Relaxed surfaces of Ni5SiB2 (I4/mcm)

Miller indices refer to the conventional cell with roughly a = 5.5 Å, c = 10.0 Å. A slab's termination, or an adsorbate's site, needn't be the most stable one. Unless it was free, the lattice is the bulk crystal's, which may come from another functional.

A (211) slab (40 B, 100 Ni and 20 Si atoms), relaxed in r2SCAN:
160
Lattice="9.9758 0 0 0.9923 12.5818 0 0 0 25.8458" pbc="T T F"
Ni 3.502 8.196 7.107
B 9.035 5.871 7.532
Si 4.885 6.344 7.524
B 1.693 7.509 7.534
B 1.042 1.206 7.553
Ni 9.647 7.724 7.628
B 9.509 12.152 7.557
Si 5.407 12.532 7.554
Ni 9.088 1.431 7.659
Ni 6.677 0.158 7.992
Ni 7.185 6.443 7.978
Ni 3.869 10.874 8.027
Ni 3.401 4.654 8.081
Ni 0.953 5.64 8.057
Ni 1.443 11.946 8.055
Ni 5.934 4.31 8.184
Ni 6.42 10.566 8.221
Ni 1.293 3.02 8.265
Ni 1.7 9.358 8.315
Ni 8.462 4.226 8.436
Si 7.148 2.335 8.47
Si 7.689 8.597 8.477
Ni 8.943 10.515 8.463
Ni 2.6 0.902 8.647
Ni 4.931 1.945 8.619
Ni 5.48 8.224 8.712
B 3.588 9.062 8.936
B 3.113 2.822 8.982
Ni 2.995 6.963 9.022
B 0.376 1.089 9.232
B 0.896 7.418 9.184
B 4.498 3.806 9.55
Ni 9.064 6.329 9.528
Ni 8.563 0.031 9.555
B 7.124 5.303 9.642
B 4.968 10.08 9.568
B 7.595 11.588 9.644
Si 10.212 4.272 9.904
Ni 5.079 5.857 9.862
Ni 5.508 12.183 9.853
Si 10.694 10.588 9.952
Ni 8.907 2.361 10.202
Ni 9.414 8.648 10.182
Ni 2.475 4.347 10.329
Ni 2.986 10.667 10.32
Ni 6.413 3.497 10.427
Ni 6.948 9.759 10.434
Ni 6.587 0.964 10.573
Ni 1.4 2.114 10.567
Ni 7.109 7.251 10.586
Ni 1.855 8.489 10.601
Ni 3.852 2.176 10.878
Ni 4.295 8.436 10.898
Si 2.683 0.184 11.044
Ni 0.946 6.25 11.04
Ni 1.403 12.51 11.119
Si 3.239 6.403 11.173
Ni 8.42 4.902 11.334
Ni 8.89 11.186 11.344
B 6.407 5.397 11.39
B 6.877 11.685 11.362
B 8.47 0.721 11.523
B 8.99 7.013 11.498
Ni 4.5 4.367 11.712
Ni 5.012 10.624 11.663
B 10.426 8.069 12.048
B 9.912 1.756 12.057
B 2.598 3.312 12.067
B 3.103 9.645 12.073
Ni 0.535 3.753 12.182
Ni 1.038 10.117 12.229
Si 5.727 2.296 12.264
Si 6.204 8.593 12.265
Ni 4.573 0.295 12.429
Ni 5.104 6.6 12.497
Ni 8.521 8.729 12.635
Ni 8.025 2.442 12.661
Ni 2.434 7.818 12.84
Ni 6.984 0.236 12.923
Ni 1.867 1.5 12.875
Ni 7.48 6.527 12.923
Ni 2.55 5.236 13.006
Ni 3.118 11.553 12.971
Ni 6.439 4.325 13.21
Ni 6.935 10.612 13.185
Ni 9.856 6.454 13.348
Ni 9.394 0.177 13.417
Ni 3.946 2.937 13.617
Si 8.756 4.461 13.581
Si 9.233 10.758 13.582
Ni 4.449 9.301 13.664
B 1.881 3.409 13.773
B 4.534 4.985 13.797
B 2.386 9.742 13.778
B 5.047 11.298 13.789
Ni 10.46 8.686 14.134
Ni 9.948 2.43 14.183
B 5.969 6.041 14.347
B 6.49 12.332 14.323
B 8.083 1.368 14.483
Ni 6.07 1.868 14.501
B 8.553 7.657 14.455
Ni 6.54 8.152 14.512
Ni 3.581 0.544 14.727
Si 1.745 6.651 14.672
Si 1.309 0.288 14.802
Ni 4.038 6.803 14.806
Ni 0.689 4.618 14.948
Ni 1.132 10.878 14.968
Ni 3.129 4.564 15.245
Ni 7.851 5.802 15.26
Ni 3.584 10.94 15.279
Ni 8.372 12.09 15.273
Ni 8.012 3.294 15.412
Ni 8.547 9.557 15.419
Ni 1.998 2.387 15.526
Ni 2.509 8.707 15.517
Ni 6.053 10.693 15.644
Ni 5.545 4.406 15.664
Si 4.266 2.466 15.893
Si 4.748 8.782 15.941
Ni 9.452 0.87 15.992
Ni 9.881 7.197 15.983
B 7.365 1.465 16.201
B 7.836 7.751 16.204
Ni 5.405 0.441 16.291
B 9.992 2.974 16.278
Ni 5.896 6.725 16.318
B 10.462 9.248 16.296
B 4.608 11.965 16.613
B 4.088 5.636 16.662
Ni 1.989 6.091 16.824
B 1.396 3.991 16.91
B 1.871 10.232 16.863
Ni 9.48 4.829 17.134
Ni 10.028 11.109 17.227
Ni 2.384 12.151 17.199
Ni 6.017 2.539 17.383
Si 7.271 4.457 17.368
Ni 6.497 8.827 17.41
Si 7.812 10.719 17.376
Ni 3.284 3.696 17.531
Ni 8.54 2.488 17.625
Ni 3.691 10.034 17.581
Ni 9.026 8.744 17.662
Ni 3.541 1.108 17.791
Ni 1.116 2.18 17.818
Ni 4.032 7.414 17.789
Ni 1.583 8.4 17.765
Ni 7.291 0.314 17.854
Ni 7.775 6.611 17.868
Ni 5.313 5.329 18.218
Ni 5.872 11.622 18.187
Si 9.553 0.522 18.292
B 5.451 0.901 18.289
B 3.291 5.545 18.312
Si 10.075 6.71 18.321
B 5.924 7.183 18.314
B 3.942 11.848 18.292
Ni 1.482 4.858 18.739
